Relaxed structures from a DFT study of Al in place of Zr paired with a vacancy of O at the 180° domain wall on (010) in polar orthorhombic (Pca21) ZrO2

They can include metastable forms and reference structures, such as a clean host or a free molecule. Learned potentials proposed many of the starting structures, and made any amorphous part.

The defect with the wall at one place (AlO111Zr55, charge +1), relaxed in r2SCAN+rVV10:
167
Lattice="5.0826 5.2714 0 -5.0826 5.2714 0 0.0007 0.0002 35.3542" pbc="T T T"
O -1.252 1.388 0.209
O -3.791 6.55 0.207
O 1.291 6.55 0.206
O -1.25 6.66 0.21
Zr 0.043 2.824 1.168
Zr -2.499 5.109 1.166
Zr 2.584 5.109 1.165
Zr 0.042 8.096 1.168
O -3.152 3.319 2.127
O 1.931 3.319 2.126
O -0.612 4.61 2.127
O -0.612 9.882 2.127
O -0.609 1.971 2.901
O -3.152 5.954 2.9
O 1.93 5.955 2.9
O -0.609 7.242 2.901
Zr 0.046 0.178 3.874
Zr 0.046 5.449 3.873
Zr -2.496 7.744 3.872
Zr 2.587 7.744 3.872
O -1.227 3.881 4.839
O -3.769 4.036 4.84
O 1.314 4.036 4.839
O -1.227 9.152 4.839
O 1.315 1.401 5.252
O -1.227 6.515 5.252
O 3.855 6.515 5.252
O 1.315 6.673 5.252
Zr 0.037 2.807 6.219
Zr -2.504 5.105 6.217
Zr 2.578 5.105 6.217
Zr 0.037 8.078 6.219
O -3.17 3.313 7.191
O 1.912 3.313 7.191
O -0.63 4.595 7.191
O -0.63 9.866 7.191
O -0.64 1.963 7.964
O -3.183 5.941 7.964
O 1.9 5.941 7.963
O -0.64 7.235 7.964
Zr 0.004 0.173 8.925
Zr 0.004 5.445 8.925
Zr -2.538 7.726 8.923
Zr 2.545 7.727 8.923
O 1.244 3.892 9.879
O -1.296 4.004 9.882
O 3.786 4.003 9.881
O 1.244 9.163 9.88
O 1.271 1.371 10.323
O -1.271 6.524 10.321
O 3.811 6.523 10.32
O 1.271 6.642 10.322
Zr -2.576 5.088 11.25
Zr 2.507 5.086 11.247
Zr -0.034 2.803 11.251
Zr -0.034 8.074 11.251
O -1.927 3.302 12.241
O 3.156 3.303 12.243
O 0.618 4.583 12.241
O 0.616 9.855 12.244
O 0.585 1.952 13.012
O -1.955 5.933 13.009
O 3.131 5.936 13.007
O 0.587 7.219 13.007
Zr -0.087 0.155 13.955
Zr -0.083 5.423 13.954
Zr -2.627 7.729 13.956
Zr 2.459 7.719 13.952
O 1.188 3.854 14.965
O -1.354 4.013 14.957
O 3.727 4.029 14.958
O 1.185 9.122 14.962
O -3.913 6.479 15.362
O 1.173 6.479 15.351
O -1.37 6.658 15.354
O 3.71 6.661 15.369
Zr -0.087 2.779 16.318
Zr -2.632 5.074 16.288
Zr 2.451 5.093 16.319
Zr -0.089 8.046 16.303
O 3.144 3.318 17.317
O 0.61 4.553 17.334
O -1.931 3.319 17.354
O 0.629 9.809 17.359
O -1.963 5.947 18.026
O 0.586 7.203 18.032
O 0.567 1.917 18.058
O 3.13 5.952 18.089
Zr -0.114 0.123 19.015
Zr -0.172 5.403 18.994
Zr -2.639 7.691 18.989
Zr 2.411 7.721 19.035
O 1.155 3.807 20.015
O 3.692 3.987 19.984
O -1.407 4.018 20.058
O 1.136 9.067 20.143
O 1.101 6.422 20.335
O -3.937 6.418 20.389
O -1.408 6.691 20.415
O 3.646 6.601 20.548
Zr 2.337 5.005 21.214
Zr -0.081 2.713 21.436
Zr -2.67 5.094 21.448
Zr -0.102 8.045 21.462
O -1.819 3.299 22.448
O 3.219 3.495 22.431
O 0.702 4.45 22.428
O 0.699 9.759 22.647
O 0.988 7.016 22.934
O -1.714 6.067 22.995
O 0.682 1.754 23.055
Zr 0.003 5.454 24.088
Zr -2.61 7.738 24.06
Al -4.918 5.39 24.238
Zr 2.449 7.921 24.159
O 1.269 3.852 25.046
O 3.898 4.198 24.979
O -1.26 1.411 25.075
O -1.284 4.146 25.079
O 1.254 9.182 25.143
O -3.858 6.443 25.408
O 1.252 6.538 25.433
O -1.3 6.767 25.397
Zr -0.024 2.793 26.416
Zr 2.579 5.14 26.363
Zr -2.545 5.176 26.474
Zr -0.03 8.121 26.464
O -1.842 3.329 27.366
O 3.237 3.378 27.379
O 0.709 4.575 27.384
O -4.347 4.583 27.47
O 3.326 6.043 28.01
O 0.757 1.951 28.081
O -1.793 6.019 28.122
O 0.721 7.22 28.117
Zr 0.015 0.199 29.141
Zr 0.03 5.445 29.117
Zr -2.525 7.78 29.138
Zr 2.543 7.775 29.122
O 1.265 3.879 30.091
O -1.278 4.068 30.073
O 3.802 4.078 30.075
O 1.269 9.152 30.105
O -1.271 1.431 30.462
O -3.8 6.536 30.481
O 1.287 6.518 30.474
O -1.259 6.699 30.49
Zr -0.005 2.828 31.487
Zr -2.536 5.125 31.481
Zr 2.54 5.124 31.488
Zr 0.002 8.095 31.487
O -1.875 3.332 32.434
O 3.207 3.331 32.434
O -4.42 4.624 32.436
O 0.663 4.619 32.434
O 0.68 1.979 33.201
O -1.861 5.969 33.204
O 3.226 5.974 33.197
O 0.684 7.246 33.198
Zr 0.023 0.191 34.19
Zr 0.02 5.463 34.192
Zr -2.52 7.75 34.188
Zr 2.564 7.752 34.191
O -1.222 3.911 35.124
O -3.764 4.027 35.125
O 1.318 4.028 35.124
O -1.222 9.183 35.122

The defect with the wall at one place (AlO111Zr55, charge +1), relaxed in r2SCAN+rVV10:
167
Lattice="5.0826 5.2714 0 -5.0826 5.2714 0 0.0007 0.0002 35.3542" pbc="T T T"
O -1.23 1.378 0.225
O -3.771 6.532 0.226
O 1.312 6.532 0.224
O -1.23 6.65 0.227
Zr 0.069 2.809 1.155
Zr -2.472 5.099 1.155
Zr 2.611 5.097 1.152
Zr 0.07 8.083 1.154
O -3.13 3.315 2.145
O 1.954 3.315 2.146
O -0.587 4.593 2.145
O -0.591 9.863 2.146
O -0.566 1.961 2.909
O -3.103 5.941 2.913
O 1.969 5.949 2.907
O -0.565 7.237 2.913
Zr 0.099 0.16 3.861
Zr 0.1 5.444 3.851
Zr -2.44 7.743 3.858
Zr 2.64 7.732 3.854
O -1.179 3.868 4.865
O -3.723 4.028 4.872
O 1.365 4.052 4.857
O -1.182 9.131 4.873
O 3.914 6.482 5.24
O -1.159 6.49 5.266
O -3.704 6.681 5.251
O 1.38 6.685 5.266
Zr 0.092 2.795 6.198
Zr -2.443 5.095 6.195
Zr 2.614 5.117 6.219
Zr 0.083 8.047 6.231
O 1.899 3.358 7.246
O -0.676 9.807 7.247
O -3.203 3.375 7.287
O -0.655 4.552 7.283
O -0.632 1.936 7.871
O -3.136 6.008 7.904
O 1.903 5.978 7.973
O -0.579 7.221 7.99
Zr -4.898 5.402 8.816
Zr 2.657 7.721 8.927
Zr -2.436 7.752 8.908
Zr 0.109 5.371 8.96
O 1.385 4.029 9.981
O -3.714 4.065 9.967
O -1.183 9.082 10.038
O -1.175 3.759 10.064
O 3.987 6.366 10.095
O 1.394 1.465 10.29
O -1.185 6.37 10.291
O 1.426 6.664 10.472
Zr 0.057 2.683 11.35
Zr 2.813 5.131 11.266
Zr 0.051 8.014 11.331
Zr -2.557 5.135 11.366
O -1.462 1.621 12.429
O 1.624 8.712 12.408
O 1.574 3.764 12.539
O -1.026 4.267 12.6
O -0.819 9.65 12.57
O -3.72 6.215 12.85
O -0.834 6.921 12.849
Zr -2.291 2.694 13.909
Al -4.932 5.248 13.916
Zr -2.428 7.835 13.966
Zr 0.046 5.278 14.061
O -3.716 4.28 14.923
O 1.46 6.779 14.895
O -0.934 1.06 14.997
O -1.059 3.774 15.105
O 1.47 4.201 15.077
O -1.137 8.931 15.085
O -1.026 6.359 15.356
O -3.46 6.88 15.413
Zr 2.899 5.182 16.314
Zr 0.218 7.997 16.324
Zr 0.288 2.799 16.443
Zr -2.441 5.177 16.381
O -3.114 3.367 17.269
O -0.521 9.791 17.345
O 1.962 3.462 17.446
O -0.647 4.52 17.418
O 1.837 6.092 17.825
O -0.714 1.812 17.889
O -3.212 6.061 18.014
O -0.649 7.189 17.979
Zr -2.405 2.5 19.006
Zr 0.148 5.439 19.009
Zr 0.136 0.157 19.069
Zr -2.387 7.771 19.075
O -1.109 3.837 20.018
O -3.641 4.067 19.988
O 1.434 4.093 20.036
O -1.1 9.132 20.026
O 1.435 6.71 20.344
O -1.132 1.239 20.36
O -1.112 6.494 20.394
O -3.672 6.694 20.411
Zr 0.147 2.821 21.408
Zr -2.385 5.112 21.402
Zr 2.695 5.126 21.41
Zr 0.164 8.071 21.406
O -0.518 9.878 22.349
O -3.069 3.322 22.351
O 2.016 3.33 22.363
O -0.534 4.604 22.366
O -0.565 1.958 23.107
O -3.09 5.959 23.117
O 1.971 5.972 23.104
O -0.554 7.24 23.115
Zr 0.105 0.183 24.104
Zr 0.098 5.456 24.112
Zr -2.44 7.742 24.105
Zr 2.642 7.743 24.109
O -3.742 3.903 25.037
O 1.339 3.906 25.038
O -1.202 4.02 25.04
O -1.2 9.294 25.036
O -1.175 1.271 25.474
O -1.174 6.542 25.48
O -3.717 6.655 25.477
O 1.368 6.655 25.477
Zr 0.067 2.821 26.432
Zr -2.476 5.103 26.432
Zr 2.609 5.103 26.431
Zr 0.067 8.092 26.432
O -1.829 3.314 27.393
O -4.37 4.609 27.392
O 0.713 4.608 27.393
O -1.829 8.585 27.392
O 0.703 1.967 28.166
O -1.839 5.954 28.166
O 3.245 5.954 28.165
O 0.702 7.239 28.166
Zr 0.04 0.176 29.136
Zr 0.04 5.447 29.136
Zr -2.501 7.744 29.135
Zr 2.581 7.744 29.135
O 1.306 3.881 30.101
O -1.235 4.037 30.102
O 3.848 4.037 30.101
O 1.306 9.153 30.101
O -1.236 1.401 30.515
O -3.777 6.518 30.515
O 1.306 6.517 30.515
O -1.236 6.672 30.516
Zr 0.035 2.811 31.478
Zr -2.506 5.106 31.477
Zr 2.576 5.106 31.478
Zr 0.035 8.082 31.478
O -1.85 3.314 32.45
O -4.391 4.602 32.45
O 0.692 4.602 32.45
O -1.85 8.585 32.45
O 0.694 1.968 33.225
O -1.847 5.946 33.225
O 3.236 5.946 33.224
O 0.693 7.24 33.225
Zr 0.044 0.179 34.181
Zr 0.044 5.45 34.182
Zr -2.497 7.734 34.181
Zr 2.585 7.734 34.181
O -1.202 3.9 35.139
O -3.744 4.011 35.14
O 1.339 4.011 35.139
O -1.202 9.172 35.138

The defect with the wall at one place (AlO111Zr55, charge +1), relaxed in r2SCAN+rVV10:
167
Lattice="5.0826 5.2714 0 -5.0826 5.2714 0 0.0007 0.0002 35.3542" pbc="T T T"
O -1.284 1.379 0.22
O -3.824 6.537 0.218
O 1.258 6.537 0.218
O -1.284 6.651 0.22
Zr 0.011 2.813 1.165
Zr -2.53 5.099 1.163
Zr 2.553 5.099 1.163
Zr 0.011 8.084 1.165
O -3.184 3.31 2.138
O 1.899 3.31 2.137
O -0.644 4.597 2.138
O -0.644 9.869 2.138
O -0.635 1.962 2.912
O -3.178 5.941 2.911
O 1.904 5.941 2.911
O -0.636 7.233 2.912
Zr 0.019 0.167 3.871
Zr 0.018 5.439 3.871
Zr -2.523 7.731 3.868
Zr 2.559 7.732 3.869
O -1.258 9.142 4.849
O -1.258 3.871 4.851
O -3.8 4.025 4.851
O 1.282 4.024 4.85
O 1.291 1.391 5.263
O -1.251 6.502 5.263
O 3.832 6.503 5.263
O 1.291 6.663 5.263
Zr 0.008 2.795 6.216
Zr -2.533 5.096 6.217
Zr 2.551 5.093 6.213
Zr 0.009 8.066 6.217
O 1.882 3.304 7.204
O -0.66 4.581 7.203
O 1.883 8.576 7.203
O -0.659 9.853 7.201
O -0.666 1.953 7.976
O -3.207 5.929 7.977
O 1.877 5.927 7.971
O -0.662 7.226 7.976
Zr -0.025 0.167 8.923
Zr -0.016 5.431 8.922
Zr -2.562 7.718 8.924
Zr 2.521 7.711 8.918
O 1.224 3.885 9.896
O -1.319 3.984 9.892
O 3.762 4 9.89
O 1.219 9.154 9.892
O 1.248 1.36 10.337
O -1.293 6.505 10.327
O 3.788 6.512 10.342
O 1.25 6.632 10.326
Zr -2.602 5.064 11.229
Zr -0.059 8.058 11.245
Zr -0.058 2.791 11.259
Zr 2.481 5.082 11.26
O 3.128 3.295 12.235
O -1.949 3.298 12.272
O 0.595 4.576 12.253
O 0.611 9.832 12.276
O 0.544 1.936 13.025
O -1.986 5.926 12.995
O 0.562 7.224 13
O 3.109 5.934 13.053
Zr -0.165 5.412 13.94
Zr -2.634 7.685 13.933
Zr -0.107 0.13 13.958
Zr 2.417 7.717 13.979
O 1.163 3.816 14.948
O 3.701 3.979 14.918
O -1.397 4.01 14.993
O 1.145 9.078 15.076
O -3.927 6.425 15.336
O 1.112 6.43 15.286
O -1.399 6.685 15.364
O 3.658 6.594 15.494
Zr 2.348 5.002 16.15
Zr -0.073 2.716 16.375
Zr -2.66 5.093 16.386
Zr -0.092 8.052 16.4
O -1.819 3.296 17.384
O 3.221 3.49 17.366
O 0.706 4.455 17.365
O 0.7 9.764 17.581
O -1.72 6.061 17.943
O 0.978 7.025 17.882
O 0.679 1.758 17.999
Zr 0.005 5.455 19.028
Zr -2.608 7.738 19
Zr 2.451 7.923 19.098
Al -4.916 5.393 19.175
O 3.899 4.198 19.916
O -1.26 1.412 20.015
O 1.27 3.853 19.985
O -1.283 4.145 20.019
O 1.255 9.185 20.081
O -3.857 6.444 20.349
O -1.298 6.768 20.338
O 1.254 6.539 20.374
Zr 2.581 5.141 21.302
Zr -0.023 2.794 21.355
Zr -2.544 5.178 21.413
Zr -0.029 8.122 21.403
O -1.838 3.333 22.308
O 3.241 3.381 22.32
O 0.712 4.574 22.325
O -4.343 4.582 22.412
O 3.326 6.046 22.946
O 0.757 1.951 23.018
O -1.793 6.021 23.06
O 0.721 7.22 23.054
Zr 0.01 0.198 24.079
Zr 0.025 5.444 24.055
Zr -2.529 7.783 24.076
Zr 2.538 7.778 24.06
O 1.259 3.874 25.038
O -1.283 4.075 25.02
O 3.796 4.085 25.021
O 1.263 9.147 25.052
O -1.275 1.44 25.397
O -3.804 6.529 25.416
O 1.283 6.511 25.409
O -1.264 6.708 25.426
Zr -0.007 2.824 26.43
Zr -2.538 5.131 26.425
Zr 2.538 5.13 26.432
Zr 0 8.091 26.431
O -1.848 3.352 27.401
O -4.391 4.605 27.403
O 0.691 4.601 27.401
O -1.848 8.623 27.401
O 0.699 1.958 28.119
O -1.842 5.992 28.123
O 3.246 5.997 28.115
O 0.704 7.224 28.116
Zr -0.003 0.181 29.131
Zr -0.006 5.452 29.133
Zr -2.546 7.762 29.129
Zr 2.538 7.763 29.131
O 1.251 3.881 30.095
O -1.29 4.059 30.096
O 3.793 4.06 30.095
O 1.251 9.152 30.096
O -1.285 1.418 30.495
O -3.824 6.522 30.495
O 1.258 6.522 30.493
O -1.284 6.689 30.495
Zr -0.018 2.819 31.483
Zr -2.561 5.115 31.482
Zr 2.522 5.115 31.481
Zr -0.019 8.091 31.484
O -1.901 3.321 32.444
O 3.181 3.321 32.444
O -4.441 4.61 32.445
O 0.642 4.61 32.444
O 0.648 1.97 33.214
O -1.891 5.957 33.214
O 3.191 5.957 33.213
O 0.648 7.241 33.214
Zr -0.009 0.182 34.189
Zr -0.009 5.453 34.188
Zr -2.55 7.74 34.187
Zr 2.533 7.74 34.186
O -1.255 3.903 35.134
O -3.798 4.015 35.135
O 1.285 4.015 35.135
O -1.255 9.174 35.134

The defect with the wall at one place (AlO111Zr55, charge +1), relaxed in r2SCAN+rVV10:
167
Lattice="5.0826 5.2714 0 -5.0826 5.2714 0 0.0007 0.0002 35.3542" pbc="T T T"
O -1.286 1.375 0.22
O -3.826 6.533 0.218
O 1.257 6.533 0.218
O -1.286 6.646 0.22
Zr 0.009 2.808 1.166
Zr -2.532 5.095 1.163
Zr 2.55 5.095 1.163
Zr 0.009 8.079 1.166
O -3.189 3.307 2.14
O 1.894 3.307 2.14
O -0.65 4.591 2.14
O -0.65 9.862 2.14
O -0.64 1.956 2.91
O -3.183 5.937 2.909
O 1.9 5.937 2.91
O -0.639 7.227 2.91
Zr 0.019 0.161 3.871
Zr 0.019 5.432 3.871
Zr -2.523 7.727 3.868
Zr 2.559 7.728 3.869
O -1.258 3.859 4.858
O -3.8 4.024 4.858
O 1.282 4.023 4.858
O -1.259 9.131 4.858
O 1.29 1.393 5.259
O -1.252 6.488 5.259
O 3.831 6.489 5.259
O 1.291 6.664 5.26
Zr 0.004 2.784 6.22
Zr -2.537 5.093 6.22
Zr 2.547 5.092 6.219
Zr 0.004 8.056 6.222
O 1.847 3.316 7.229
O -0.696 4.555 7.231
O 4.39 4.558 7.228
O 1.849 8.586 7.23
O -0.688 1.925 7.957
O -3.233 5.94 7.955
O 1.854 5.937 7.958
O -0.687 7.199 7.955
Zr -0.006 0.148 8.926
Zr -0.002 5.414 8.924
Zr -2.549 7.718 8.923
Zr 2.539 7.715 8.922
O -1.28 3.839 9.929
O -3.819 4.011 9.928
O 1.254 4.012 9.931
O -1.283 9.12 9.919
O 1.275 1.378 10.326
O -1.268 6.474 10.317
O 3.818 6.482 10.337
O 1.277 6.654 10.331
Zr -0.009 2.773 11.287
Zr -2.548 5.075 11.265
Zr 2.53 5.083 11.288
Zr -0.014 8.054 11.262
O 1.862 3.284 12.265
O -0.693 4.547 12.277
O 1.837 8.565 12.31
O -0.671 9.84 12.266
O -3.231 5.894 13.032
O -0.711 7.188 13.001
O -0.686 1.937 13.088
O 1.873 5.908 13.059
Zr -0.032 0.144 13.987
Zr -0.077 5.449 13.981
Zr -2.568 7.67 13.96
Zr 2.51 7.728 14.004
O 1.202 3.864 14.925
O 3.746 3.958 14.902
O -1.339 4 14.991
O 1.196 9.167 15.052
O 1.242 1.34 15.376
O -1.307 6.537 15.402
O 1.211 6.64 15.351
O 3.772 6.455 15.507
Zr 2.387 4.998 16.136
Zr -0.041 2.741 16.386
Zr -2.605 5.11 16.369
Zr -0.033 8.118 16.404
O -1.865 3.25 17.345
O 3.193 3.471 17.335
O 0.689 4.52 17.336
O 0.669 9.816 17.547
O 0.652 1.81 18.04
O -1.785 6.022 18.005
O 0.879 7.096 17.963
Zr 0.002 5.472 19.045
Zr -2.595 7.741 19.013
Zr 2.457 7.926 19.109
Al -4.918 5.421 19.172
O 3.896 4.183 19.903
O -1.256 1.394 20.016
O 1.271 3.873 19.978
O -1.28 4.131 20.014
O 1.256 9.208 20.064
O -3.85 6.463 20.364
O 1.27 6.553 20.394
O -1.287 6.759 20.36
Zr 2.588 5.139 21.3
Zr -0.016 2.799 21.356
Zr -2.54 5.179 21.412
Zr -0.018 8.13 21.401
O -1.846 3.327 22.301
O 3.24 3.377 22.316
O 0.708 4.578 22.322
O -4.348 4.589 22.405
O 0.748 1.957 23.027
O 3.32 6.043 22.952
O -1.804 6.013 23.07
O 0.71 7.226 23.061
Zr 0.011 0.2 24.082
Zr 0.024 5.445 24.056
Zr -2.528 7.782 24.077
Zr 2.539 7.776 24.06
O 1.26 3.876 25.037
O -1.282 4.072 25.018
O 3.797 4.083 25.021
O 1.264 9.149 25.049
O -1.274 1.438 25.399
O -3.803 6.53 25.419
O 1.284 6.512 25.41
O -1.263 6.707 25.428
Zr -0.006 2.824 26.43
Zr -2.537 5.129 26.424
Zr 2.538 5.128 26.431
Zr 0.001 8.091 26.43
O -1.849 3.35 27.4
O -4.392 4.605 27.402
O 0.69 4.6 27.4
O -1.848 8.621 27.4
O 0.697 1.957 28.12
O -1.844 5.99 28.123
O 3.245 5.995 28.116
O 0.703 7.223 28.116
Zr -0.004 0.18 29.131
Zr -0.007 5.451 29.133
Zr -2.546 7.761 29.129
Zr 2.538 7.762 29.131
O 1.25 3.879 30.095
O -1.29 4.057 30.096
O 3.792 4.058 30.095
O 1.251 9.15 30.095
O -1.285 1.415 30.495
O -3.825 6.52 30.495
O 1.258 6.52 30.493
O -1.284 6.687 30.495
Zr -0.019 2.816 31.484
Zr -2.561 5.113 31.482
Zr 2.522 5.113 31.481
Zr -0.019 8.088 31.484
O -1.902 3.318 32.444
O 3.18 3.318 32.444
O -4.442 4.607 32.445
O 0.641 4.607 32.444
O 0.647 1.966 33.214
O -1.892 5.955 33.213
O 3.19 5.954 33.213
O 0.647 7.238 33.213
Zr -0.01 0.178 34.189
Zr -0.01 5.449 34.189
Zr -2.551 7.737 34.186
Zr 2.531 7.737 34.186
O -1.257 3.899 35.134
O -3.8 4.011 35.136
O 1.283 4.011 35.136
O -1.257 9.17 35.134

The defect with the wall at one place (AlO111Zr55, charge +1), relaxed in r2SCAN+rVV10:
167
Lattice="5.0826 5.2714 0 -5.0826 5.2714 0 0.0007 0.0002 35.3542" pbc="T T T"
O -1.227 1.388 0.224
O -3.764 6.543 0.217
O 1.319 6.543 0.217
O -1.227 6.659 0.224
Zr 0.076 2.814 1.161
Zr -2.465 5.098 1.152
Zr 2.618 5.099 1.153
Zr 0.076 8.085 1.162
O -3.113 3.303 2.135
O 1.97 3.303 2.135
O -0.578 4.589 2.137
O -0.578 9.86 2.137
O -0.552 1.947 2.908
O -3.101 5.929 2.905
O 1.982 5.929 2.905
O -0.553 7.218 2.908
Zr 0.11 0.145 3.863
Zr 0.109 5.417 3.864
Zr -2.435 7.714 3.855
Zr 2.648 7.714 3.855
O -1.163 3.837 4.85
O -1.163 9.109 4.85
O -3.708 4.002 4.851
O 1.375 4.002 4.851
O -1.156 6.466 5.253
O 3.926 6.466 5.252
O -3.694 6.64 5.254
O 1.389 6.64 5.253
Zr 0.104 2.754 6.211
Zr -2.435 5.062 6.203
Zr 2.649 5.061 6.2
Zr 0.104 8.026 6.21
O -3.126 3.278 7.22
O 1.955 3.279 7.222
O -0.591 4.519 7.222
O -0.593 9.789 7.222
O -0.568 1.881 7.944
O -3.113 5.897 7.944
O 1.967 5.9 7.943
O -0.566 7.156 7.947
Zr -4.959 5.361 8.912
Zr 0.127 5.366 8.908
Zr -2.419 7.674 8.904
Zr 2.661 7.666 8.9
O -1.147 3.783 9.917
O -3.693 3.953 9.918
O 1.39 3.968 9.919
O -1.151 9.053 9.924
O -1.131 6.408 10.314
O 3.949 6.41 10.305
O -3.671 6.595 10.307
O 1.414 6.596 10.32
Zr -2.411 5.002 11.239
Zr 0.125 2.706 11.254
Zr 2.666 5.021 11.267
Zr 0.122 7.968 11.275
O -3.106 3.231 12.294
O 1.979 3.232 12.269
O -0.591 4.459 12.31
O -0.572 9.743 12.279
O -0.556 1.846 12.987
O -3.104 5.856 12.983
O 1.992 5.851 13.046
O -0.531 7.102 13.023
Zr -4.909 5.331 13.929
Zr -2.422 7.592 13.937
Zr 0.138 5.284 13.993
Zr 2.688 7.629 13.975
O -1.142 9.002 14.935
O -3.673 3.916 14.965
O 1.414 3.862 14.951
O -1.123 3.699 15.072
O -1.142 6.311 15.348
O 3.997 6.361 15.315
O -3.663 6.582 15.386
O 1.45 6.466 15.49
Zr 2.797 4.899 16.178
Zr 0.123 7.921 16.333
Zr 0.091 2.627 16.409
Zr -2.475 4.995 16.379
O 1.908 8.378 17.322
O -0.52 9.668 17.291
O 1.833 3.509 17.42
O -0.787 4.293 17.542
O -0.757 7.029 17.944
O -3.322 5.934 18.03
O -0.779 1.576 18.061
Al -4.958 5.242 18.802
Zr -2.292 2.68 19.105
Zr -0.11 5.449 19.126
Zr -2.58 7.755 19.096
O -3.854 4.006 19.914
O 3.827 4.281 19.853
O 1.395 6.608 19.902
O 1.238 3.944 19.968
O -1.318 4.184 20.141
O 1.267 1.443 20.409
O -1.232 6.689 20.43
O -1.342 1.596 20.629
Zr 2.584 5.279 21.322
Zr -0.028 8.275 21.32
Zr 0.033 2.899 21.448
Zr -2.636 5.263 21.456
O 3.232 3.46 22.262
O 0.711 4.75 22.302
O -1.849 3.526 22.448
O -4.445 4.717 22.352
O 0.748 7.314 22.926
O 0.717 2.058 23.123
O -1.855 6.125 23.091
O 3.232 6.054 23.117
Zr 0.002 5.543 24.049
Zr -0.009 0.284 24.129
Zr 2.549 7.842 24.074
Zr -2.519 7.88 24.089
O 1.263 3.978 25.033
O 3.804 4.148 25.049
O 1.257 9.237 25.031
O -1.262 4.165 25.064
O 1.259 6.601 25.4
O -1.258 6.8 25.424
O 1.293 1.351 25.456
O -1.263 1.51 25.461
Zr 0.013 2.907 26.444
Zr -2.526 5.205 26.43
Zr 2.534 5.211 26.436
Zr 0.01 8.166 26.444
O -1.843 3.417 27.416
O 3.237 3.42 27.407
O -4.378 4.672 27.405
O 0.707 4.672 27.414
O 0.703 2.026 28.143
O 3.251 6.044 28.138
O -1.818 6.055 28.126
O 0.719 7.287 28.127
Zr 0.019 0.237 29.138
Zr 0.019 5.51 29.147
Zr -2.522 7.816 29.132
Zr 2.567 7.814 29.136
O 1.282 3.932 30.102
O -1.255 4.104 30.105
O 3.827 4.102 30.102
O 1.281 9.201 30.099
O -1.254 1.46 30.507
O -3.793 6.566 30.504
O 1.288 6.568 30.505
O -1.255 6.733 30.502
Zr 0.02 2.854 31.49
Zr -2.526 5.153 31.481
Zr 2.559 5.153 31.481
Zr 0.019 8.127 31.489
O -1.863 3.352 32.447
O 3.22 3.353 32.447
O -4.397 4.639 32.45
O 0.686 4.638 32.45
O 0.692 1.996 33.219
O -1.843 5.979 33.217
O 3.239 5.978 33.218
O 0.691 7.268 33.219
Zr 0.044 0.2 34.193
Zr 0.045 5.471 34.192
Zr -2.496 7.755 34.183
Zr 2.586 7.755 34.182
O -1.195 3.911 35.13
O -3.741 4.025 35.137
O 1.342 4.025 35.137
O -1.195 9.183 35.13
